Relaxed surfaces of Rh2Pd2O8Cs (P21/m)

Miller indices refer to the conventional cell with roughly a = 6.1 Å, b = 14.2 Å, c = 5.3 Å, beta = 90.0°. A slab's termination, or an adsorbate's site, needn't be the most stable one. Unless it was free, the lattice is the bulk crystal's, which may come from another functional.

A (010) slab (4 Cs, 32 O, 8 Pd and 8 Rh atoms, net moment 3.9 μB), relaxed in r2SCAN:
52
Lattice="8.0708 0 0 1.1311 7.997 0 0 0 30.5587" pbc="T T F"
Cs 4.34 3.185 8.482
O 4.31 7.837 10.75
O 0.278 0.824 10.772
O 5.463 1.836 10.768
O 2.593 2.83 10.75
O 7.76 3.825 10.753
O 4.886 4.836 10.767
O 2.004 5.821 10.771
O 7.192 6.83 10.751
Rh 6.632 0.493 11.729
Pd 0.851 2.497 11.73
Pd 8.343 5.494 11.736
Pd 5.463 6.506 11.733
Rh 2.572 7.492 11.717
Pd 3.742 1.493 11.761
Rh 6.044 3.499 11.754
Rh 3.152 4.504 11.753
O 4.908 0.164 12.725
O 2.001 1.158 12.725
O 7.205 2.159 12.713
O 4.315 3.171 12.719
O 1.426 4.163 12.723
O 6.61 5.169 12.73
O 3.729 6.172 12.712
O 8.921 7.163 12.7
Cs 0.279 0.829 15.276
Cs 4.88 4.828 15.283
O 4.895 0.164 17.836
O 2.009 1.171 17.828
O 7.199 2.173 17.847
O 1.438 4.162 17.833
O 6.602 5.156 17.834
O 3.735 6.157 17.845
O 8.916 7.17 17.839
O 4.32 3.164 17.859
Rh 6.621 0.506 18.805
Pd 3.742 1.496 18.823
Pd 0.862 2.507 18.825
Rh 6.042 3.494 18.841
Rh 3.162 4.491 18.83
Pd 8.343 5.492 18.798
Pd 5.452 6.495 18.829
Rh 2.574 7.498 18.805
O 0.285 0.837 19.792
O 5.474 1.823 19.788
O 2.591 2.832 19.807
O 7.78 3.839 19.809
O 4.879 4.822 19.787
O 1.993 5.834 19.791
O 7.194 6.828 19.809
O 4.29 7.824 19.805
Cs 8.941 7.183 22.077

A (010) slab (2 Cs, 16 O, 4 Pd and 4 Rh atoms, net moment 1.8 μB), relaxed in r2SCAN with the first 9 atoms held:
26
Lattice="5.2941 0 0 -0.0044 6.0956 0 0 0 28.0021" pbc="T T F"
Rh 1.324 0.761 11.732
Pd 3.966 2.288 11.724
Pd 1.324 3.807 11.745
Rh 3.966 5.334 11.737
O 3.09 0.766 12.707
O 0.434 2.279 12.723
O 3.089 3.81 12.719
O 0.437 5.338 12.708
Cs 4.847 0.762 15.279
Cs 0.432 5.371 8.604
O 4.846 0.776 10.731
O 2.204 2.289 10.721
O 4.856 3.805 10.718
O 2.207 5.32 10.73
O 3.078 0.75 17.834
O 0.43 2.267 17.82
O 3.082 3.812 17.824
O 0.427 5.336 17.836
Rh 1.317 0.755 18.824
Pd 3.956 2.284 18.81
Pd 1.312 3.802 18.8
Rh 3.96 5.324 18.821
O 4.845 0.74 19.742
O 2.192 5.335 19.745
O 2.195 2.278 19.775
O 4.845 3.81 19.774

A (010) slab with O added as an adsorbate (4 Cs, 33 O, 8 Pd and 8 Rh atoms, net moment 0.7 μB), relaxed in RPBE with the first 43 atoms held:
53
Lattice="8.2304 0 0 1.1477 8.1573 0 0 0 31.1973" pbc="T T F"
Cs 4.431 3.238 7.318
O 2.649 2.893 9.65
O 7.334 6.973 9.649
O 4.379 7.993 9.649
O 0.285 0.831 9.674
O 5.574 1.873 9.669
O 7.904 3.9 9.653
O 4.977 4.917 9.667
O 2.047 5.937 9.678
Rh 6.762 0.501 10.63
Pd 0.866 2.545 10.633
Pd 8.505 5.605 10.642
Pd 5.565 6.633 10.634
Rh 2.618 7.644 10.624
Pd 3.816 1.523 10.669
Rh 6.161 3.568 10.66
Rh 3.21 4.593 10.66
O 5.013 0.164 11.634
O 2.034 1.174 11.638
O 7.34 2.199 11.619
O 4.4 3.243 11.632
O 1.458 4.249 11.634
O 6.731 5.264 11.641
O 3.791 6.294 11.618
O 9.091 7.319 11.604
Cs 0.281 0.884 14.347
Cs 4.97 4.962 14.351
O 4.999 0.17 17.063
O 2.042 1.185 17.056
O 7.333 2.216 17.079
O 4.402 3.24 17.093
O 1.471 4.242 17.063
O 6.723 5.252 17.06
O 3.799 6.278 17.078
O 9.089 7.322 17.066
Rh 6.752 0.514 18.037
Pd 8.505 5.602 18.028
Rh 2.62 7.646 18.037
Pd 3.816 1.526 18.055
Pd 0.876 2.555 18.064
Rh 6.159 3.565 18.073
Rh 3.221 4.579 18.067
Pd 5.555 6.624 18.064
O 0.289 0.834 19.013
O 5.587 1.862 19.009
O 7.92 3.909 19.036
O 4.973 4.91 19.011
O 2.045 5.953 18.983
O 7.337 6.978 19.012
O 4.363 7.984 19.049
O 2.643 2.886 19.062
Cs 1.979 1.082 21.766
O 2.933 6.924 23.763

A (010) slab with O added as an adsorbate (4 Cs, 33 O, 8 Pd and 8 Rh atoms, net moment 1.6 μB), relaxed in RPBE with the first 43 atoms held:
53
Lattice="8.2304 0 0 1.1477 8.1573 0 0 0 31.1973" pbc="T T F"
Cs 4.431 3.238 7.318
O 2.649 2.893 9.65
O 7.334 6.973 9.649
O 4.379 7.993 9.649
O 0.285 0.831 9.674
O 5.574 1.873 9.669
O 7.904 3.9 9.653
O 4.977 4.917 9.667
O 2.047 5.937 9.678
Rh 6.762 0.501 10.63
Pd 0.866 2.545 10.633
Pd 8.505 5.605 10.642
Pd 5.565 6.633 10.634
Rh 2.618 7.644 10.624
Pd 3.816 1.523 10.669
Rh 6.161 3.568 10.66
Rh 3.21 4.593 10.66
O 5.013 0.164 11.634
O 2.034 1.174 11.638
O 7.34 2.199 11.619
O 4.4 3.243 11.632
O 1.458 4.249 11.634
O 6.731 5.264 11.641
O 3.791 6.294 11.618
O 9.091 7.319 11.604
Cs 0.281 0.884 14.347
Cs 4.97 4.962 14.351
O 4.999 0.17 17.063
O 2.042 1.185 17.056
O 7.333 2.216 17.079
O 4.402 3.24 17.093
O 1.471 4.242 17.063
O 6.723 5.252 17.06
O 3.799 6.278 17.078
O 9.089 7.322 17.066
Rh 6.752 0.514 18.037
Pd 8.505 5.602 18.028
Rh 2.62 7.646 18.037
Pd 3.816 1.526 18.055
Pd 0.876 2.555 18.064
Rh 6.159 3.565 18.073
Rh 3.221 4.579 18.067
Pd 5.555 6.624 18.064
O 0.295 0.84 19.027
O 5.597 1.832 19.011
O 2.633 2.891 19.046
O 7.953 3.904 19.039
O 2.012 5.949 19.022
O 7.339 6.982 19.042
O 4.364 8 19.039
O 4.632 5.28 19.381
O 5.528 4.331 19.814
Cs 9.116 7.301 21.392

A (010) slab with Cl added as an adsorbate (1 Cl, 4 Cs, 32 O, 8 Pd and 8 Rh atoms, net moment 1.4 μB), relaxed in RPBE with the first 43 atoms held:
53
Lattice="8.2304 0 0 1.1477 8.1573 0 0 0 31.1973" pbc="T T F"
Cs 4.431 3.238 7.318
O 2.649 2.893 9.65
O 7.334 6.973 9.649
O 4.379 7.993 9.649
O 0.285 0.831 9.674
O 5.574 1.873 9.669
O 7.904 3.9 9.653
O 4.977 4.917 9.667
O 2.047 5.937 9.678
Rh 6.762 0.501 10.63
Pd 0.866 2.545 10.633
Pd 8.505 5.605 10.642
Pd 5.565 6.633 10.634
Rh 2.618 7.644 10.624
Pd 3.816 1.523 10.669
Rh 6.161 3.568 10.66
Rh 3.21 4.593 10.66
O 5.013 0.164 11.634
O 2.034 1.174 11.638
O 7.34 2.199 11.619
O 4.4 3.243 11.632
O 1.458 4.249 11.634
O 6.731 5.264 11.641
O 3.791 6.294 11.618
O 9.091 7.319 11.604
Cs 0.281 0.884 14.347
Cs 4.97 4.962 14.351
O 4.999 0.17 17.063
O 2.042 1.185 17.056
O 7.333 2.216 17.079
O 4.402 3.24 17.093
O 1.471 4.242 17.063
O 6.723 5.252 17.06
O 3.799 6.278 17.078
O 9.089 7.322 17.066
Rh 6.752 0.514 18.037
Pd 8.505 5.602 18.028
Rh 2.62 7.646 18.037
Pd 3.816 1.526 18.055
Pd 0.876 2.555 18.064
Rh 6.159 3.565 18.073
Rh 3.221 4.579 18.067
Pd 5.555 6.624 18.064
O 0.283 0.829 19.001
O 5.593 1.862 18.998
O 2.646 2.896 19.036
O 7.918 3.913 19.034
O 4.972 4.904 19.001
O 2.038 5.955 19.001
O 7.343 6.975 19.023
O 4.36 7.979 19.022
Cs 8.943 7.192 21.987
Cl 5.802 7.168 23.121

A (010) slab (4 Cs, 32 O, 8 Pd and 8 Rh atoms, net moment 2.1 μB), relaxed in RPBE with the first 43 atoms held:
52
Lattice="8.2304 0 0 1.1477 8.1573 0 0 0 31.1973" pbc="T T F"
Cs 4.431 3.238 7.318
O 2.649 2.893 9.65
O 7.334 6.973 9.649
O 4.379 7.993 9.649
O 0.285 0.831 9.674
O 5.574 1.873 9.669
O 7.904 3.9 9.653
O 4.977 4.917 9.667
O 2.047 5.937 9.678
Rh 6.762 0.501 10.63
Pd 0.866 2.545 10.633
Pd 8.505 5.605 10.642
Pd 5.565 6.633 10.634
Rh 2.618 7.644 10.624
Pd 3.816 1.523 10.669
Rh 6.161 3.568 10.66
Rh 3.21 4.593 10.66
O 5.013 0.164 11.634
O 2.034 1.174 11.638
O 7.34 2.199 11.619
O 4.4 3.243 11.632
O 1.458 4.249 11.634
O 6.731 5.264 11.641
O 3.791 6.294 11.618
O 9.091 7.319 11.604
Cs 0.281 0.884 14.347
Cs 4.97 4.962 14.351
O 4.999 0.17 17.063
O 2.042 1.185 17.056
O 7.333 2.216 17.079
O 4.402 3.24 17.093
O 1.471 4.242 17.063
O 6.723 5.252 17.06
O 3.799 6.278 17.078
O 9.089 7.322 17.066
Rh 6.752 0.514 18.037
Pd 8.505 5.602 18.028
Rh 2.62 7.646 18.037
Pd 3.816 1.526 18.055
Pd 0.876 2.555 18.064
Rh 6.159 3.565 18.073
Rh 3.221 4.579 18.067
Pd 5.555 6.624 18.064
O 0.289 0.84 19.026
O 5.589 1.859 19.019
O 2.645 2.894 19.048
O 7.92 3.914 19.048
O 4.974 4.909 19.024
O 2.035 5.951 19.027
O 7.338 6.972 19.048
O 4.363 7.979 19.043
Cs 9.1 7.3 21.372
